Relaxed structures: Pnma SrZrO3(010) on Pm-3m CsPbCl3(100)

1 cell of SrZrO3(010) on 1 of CsPbCl3(100), with [100] along [010]; the film is strained by −2.7% and −3.4% in the plane and +2.5% along its normal. The learned potential PET-MAD placed the film on the substrate, for up to three pairs of terminations. DFT then relaxed up to 6 Å on each side of the interface, with the rest of the substrate held and the rest of the film rigid, and the same atoms of each slab alone.

The interface (12 Cl, 4 Cs, 30 O, 4 Pb, 10 Sr and 10 Zr atoms), relaxed in r2SCAN+rVV10:
70
Lattice="5.6251 0 0 0 5.6251 0 0 0 56" pbc="T T F"
Cl 2.775 2.801 7.544
Cs 5.617 5.624 8.088
Pb 2.801 2.815 10.314
Cl 2.793 0.001 10.448
Cl 5.617 2.798 10.452
Cs 0 0 13.24
Cl 2.813 2.813 13.24
Cl 2.813 0 16.052
Cl 0 2.813 16.052
Pb 2.813 2.813 16.052
Cs 0 0 18.865
Cl 2.813 2.813 18.865
Cl 2.813 0 21.677
Cl 0 2.813 21.677
Pb 2.813 2.813 21.677
Cs 0.035 0.105 24.316
Cl 2.793 2.708 24.491
Cl 5.558 3.133 26.916
Cl 2.941 5.598 26.902
Pb 2.784 2.752 27.403
O 3.902 1.841 29.357
O 1.168 1.197 29.474
Zr 2.892 0.09 29.625
Zr 0.057 2.85 29.617
O 1.708 4.033 29.736
O 4.468 4.5 29.988
Sr 2.999 2.925 31.619
Sr 0.21 0.051 31.653
O 2.797 0.393 31.667
O 5.612 2.561 31.667
O 1.764 3.99 33.485
O 4.584 4.613 33.523
Zr 2.86 0.074 33.775
Zr 0.046 2.896 33.772
O 1.155 1.183 34.04
O 3.963 1.791 34.027
Sr 5.505 0.105 35.861
Sr 2.696 2.868 35.859
O 0.146 3.233 35.862
O 2.934 5.35 35.862
O 1.156 1.188 37.695
O 3.972 1.777 37.678
Zr 2.859 0.077 37.961
Zr 0.046 2.89 37.961
O 1.741 4.006 38.249
O 4.558 4.591 38.232
Sr 0.213 0.049 40.061
O 2.782 0.429 40.064
O 5.574 2.548 40.064
Sr 3.02 2.912 40.062
O 1.747 4.002 41.884
O 4.562 4.592 41.897
Zr 2.86 0.078 42.163
Zr 0.047 2.89 42.162
O 1.161 1.19 42.435
O 3.976 1.774 42.453
Sr 5.516 0.088 44.25
Sr 2.705 2.884 44.252
O 0.129 3.204 44.254
O 2.931 5.388 44.254
O 1.088 1.13 46.17
O 3.902 1.837 46.168
Zr 2.856 0.064 46.393
Zr 0.045 2.904 46.392
O 1.815 3.924 46.567
O 4.627 4.669 46.565
Sr 0.189 0.167 48.354
Sr 3.002 2.801 48.353
O 2.739 0.334 48.452
O 5.55 2.636 48.453

The strained slab of Pnma SrZrO3(010) alone (30 O, 10 Sr and 10 Zr atoms), relaxed in r2SCAN+rVV10:
50
Lattice="5.6251 0 0 0 5.6251 0 0 0 33.6" pbc="T T F"
O 3.986 1.773 7.218
O 1.173 1.197 7.252
Zr 2.891 0.156 7.58
Zr 0.074 2.817 7.581
O 1.609 4.132 7.817
O 4.419 4.461 7.833
Sr 0.208 0.003 9.5
Sr 3.016 2.97 9.494
O 2.809 0.467 9.575
O 5.609 2.506 9.575
O 1.749 4.009 11.368
O 4.561 4.587 11.38
Zr 2.861 0.083 11.679
Zr 0.05 2.89 11.679
O 1.168 1.192 11.961
O 3.985 1.774 11.976
Sr 5.508 0.11 13.76
Sr 2.699 2.872 13.758
O 0.149 3.237 13.762
O 2.938 5.354 13.762
O 1.159 1.192 15.595
O 3.975 1.781 15.578
Zr 2.862 0.082 15.86
Zr 0.049 2.894 15.861
O 1.744 4.01 16.149
O 4.561 4.595 16.132
Sr 0.217 0.052 17.961
O 2.785 0.433 17.964
O 5.577 2.552 17.963
Sr 3.023 2.916 17.962
O 1.75 4.006 19.783
O 4.565 4.596 19.796
Zr 2.863 0.082 20.062
Zr 0.05 2.894 20.062
O 1.164 1.194 20.335
O 3.979 1.778 20.353
Sr 5.519 0.092 22.149
Sr 2.708 2.888 22.152
O 0.132 3.208 22.154
O 2.934 5.392 22.153
O 1.091 1.134 24.069
O 3.906 1.841 24.068
Zr 2.859 0.068 24.293
Zr 0.048 2.908 24.292
O 1.818 3.928 24.467
O 4.631 4.673 24.465
Sr 0.192 0.171 26.254
Sr 3.005 2.805 26.252
O 2.742 0.338 26.352
O 5.553 2.64 26.353

The interface (12 Cl, 4 Cs, 30 O, 4 Pb, 10 Sr and 10 Zr atoms), relaxed in r2SCAN+rVV10:
70
Lattice="5.6251 0 0 0 5.6251 0 0 0 56" pbc="T T F"
Cl 2.775 2.801 7.238
Cs 5.617 5.624 7.783
Pb 2.801 2.815 10.008
Cl 2.793 0.001 10.142
Cl 5.617 2.798 10.147
Cs 0 0 12.934
Cl 2.813 2.813 12.934
Cl 2.813 0 15.746
Cl 0 2.813 15.746
Pb 2.813 2.813 15.746
Cs 0 0 18.559
Cl 2.813 2.813 18.559
Cl 2.813 0 21.372
Cl 0 2.813 21.372
Pb 2.813 2.813 21.372
Cs 0.023 5.618 24.041
Cl 2.788 2.806 24.183
Cl 0 2.612 26.761
Cl 2.725 5.595 26.764
Pb 2.801 2.796 27.087
O 2.718 2.902 29.526
Sr 0.056 2.775 29.709
O 5.44 5.237 29.688
Sr 2.916 5.474 29.708
O 1.707 0.947 31.503
O 4.514 1.659 31.529
Zr 2.759 2.681 31.73
Zr 5.569 5.52 31.682
O 1.024 3.762 31.909
O 3.813 4.434 31.939
O 0.028 0.199 33.837
O 2.817 2.381 33.814
Sr 5.424 2.712 33.828
Sr 2.601 5.49 33.831
O 3.873 4.394 35.642
O 1.057 3.804 35.658
Zr 2.76 2.694 35.924
Zr 5.572 5.507 35.925
O 1.642 0.998 36.213
O 4.459 1.583 36.196
Sr 0.114 2.665 38.025
O 2.683 3.046 38.028
O 5.475 5.165 38.027
Sr 2.921 5.529 38.025
O 1.648 0.993 39.847
O 4.463 1.584 39.86
Zr 2.76 2.695 40.126
Zr 5.573 5.506 40.126
O 1.062 3.807 40.399
O 3.877 4.391 40.417
O 0.047 0.224 42.23
O 2.835 2.342 42.229
Sr 5.406 2.722 42.228
Sr 2.597 5.485 42.226
O 3.873 4.394 44.046
O 1.057 3.804 44.062
Zr 2.756 2.695 44.318
Zr 5.57 5.508 44.318
O 1.654 0.988 44.615
O 4.467 1.589 44.602
O 2.7 3.062 46.419
O 5.5 5.141 46.418
Sr 0.097 2.628 46.491
Sr 2.907 5.577 46.497
O 1.518 1.104 48.196
O 4.328 1.466 48.182
Zr 2.781 2.766 48.418
Zr 5.59 5.434 48.417
O 1.053 3.798 48.715
O 3.868 4.398 48.747

The strained slab of Pnma SrZrO3(010) alone (30 O, 10 Sr and 10 Zr atoms), relaxed in r2SCAN+rVV10:
50
Lattice="5.6251 0 0 0 5.6251 0 0 0 33.6" pbc="T T F"
O 2.651 2.943 7.243
O 5.462 5.255 7.243
Sr 0.09 2.781 7.351
Sr 2.903 5.416 7.35
O 1.717 0.914 9.127
O 4.53 1.659 9.132
Zr 2.757 2.678 9.305
Zr 5.571 5.521 9.305
O 0.994 3.748 9.523
O 3.808 4.449 9.525
O 0.021 0.192 11.434
O 2.822 2.38 11.434
Sr 5.417 2.708 11.448
Sr 2.605 5.494 11.444
O 1.057 3.803 13.267
O 3.872 4.392 13.251
Zr 2.76 2.693 13.533
Zr 5.572 5.506 13.534
O 1.642 0.997 13.822
O 4.459 1.582 13.805
Sr 0.114 2.664 15.633
O 2.683 3.044 15.636
O 5.475 5.164 15.636
Sr 2.921 5.527 15.634
O 1.648 0.992 17.456
O 4.463 1.583 17.469
Zr 2.76 2.693 17.735
Zr 5.573 5.505 17.735
O 1.061 3.805 18.008
O 3.877 4.389 18.026
O 0.047 0.223 19.838
O 2.835 2.341 19.838
Sr 5.406 2.721 19.837
Sr 2.597 5.484 19.835
O 1.057 3.803 21.671
O 3.872 4.392 21.655
Zr 2.756 2.693 21.927
Zr 5.57 5.506 21.927
O 1.654 0.986 22.224
O 4.467 1.587 22.211
O 2.7 3.061 24.028
O 5.5 5.139 24.027
Sr 0.097 2.626 24.099
Sr 2.907 5.576 24.106
O 1.518 1.103 25.805
O 4.328 1.465 25.791
Zr 2.781 2.765 26.027
Zr 5.59 5.433 26.026
O 1.053 3.797 26.323
O 3.868 4.396 26.355

The interface (12 Cl, 4 Cs, 30 O, 4 Pb, 10 Sr and 10 Zr atoms), relaxed in r2SCAN+rVV10:
70
Lattice="5.6251 0 0 0 5.6251 0 0 0 56" pbc="T T F"
Pb 2.801 2.806 7.48
Cl 5.622 2.8 7.873
Cl 2.805 5.62 7.873
Cl 2.81 2.803 10.155
Cs 5.623 5.618 10.202
Cl 2.813 0 13.026
Cl 0 2.813 13.026
Pb 2.813 2.813 13.026
Cs 0 0 15.838
Cl 2.813 2.813 15.838
Cl 2.813 0 18.651
Cl 0 2.813 18.651
Pb 2.813 2.813 18.651
Cs 0 0 21.463
Cl 2.813 2.813 21.463
Cl 2.798 5.574 23.963
Cl 5.62 2.675 24.149
Pb 2.807 2.799 24.27
Cs 5.601 5.377 26.552
Cl 2.814 3.38 27.102
O 4.082 0.412 29.248
O 1.226 0.009 29.302
Zr 2.878 4.485 29.646
Zr 0.061 1.572 29.806
O 1.556 2.905 30.091
O 4.386 3.154 30.058
Sr 2.994 1.703 31.686
Sr 0.194 4.357 31.685
O 2.799 4.852 31.71
O 5.578 1.188 31.758
O 1.712 2.757 33.517
O 4.529 3.308 33.532
Zr 2.843 4.454 33.806
Zr 0.029 1.623 33.858
O 3.964 0.509 34.145
O 1.15 5.558 34.126
Sr 2.677 1.612 35.918
O 0.127 1.976 35.922
O 2.915 4.094 35.922
Sr 5.486 4.474 35.92
O 3.952 0.52 37.738
O 1.137 5.556 37.754
Zr 0.026 1.634 38.021
Zr 2.84 4.446 38.02
O 1.722 2.75 38.309
O 4.538 3.335 38.292
O 5.554 1.292 40.123
Sr 3 1.655 40.121
Sr 0.194 4.417 40.12
O 2.762 4.798 40.124
O 1.728 2.745 41.943
O 4.543 3.336 41.956
Zr 0.028 1.633 42.222
Zr 2.84 4.447 42.222
O 3.957 0.518 42.513
O 1.141 5.559 42.495
Sr 2.685 1.627 44.312
O 0.109 1.948 44.313
O 2.911 4.132 44.313
Sr 5.497 4.457 44.309
O 3.883 0.58 46.228
O 1.069 5.499 46.229
Zr 0.025 1.648 46.451
Zr 2.837 4.433 46.453
O 1.796 2.668 46.627
O 4.608 3.412 46.625
Sr 2.982 1.544 48.412
Sr 0.17 4.536 48.413
O 5.531 1.38 48.513
O 2.719 4.702 48.512
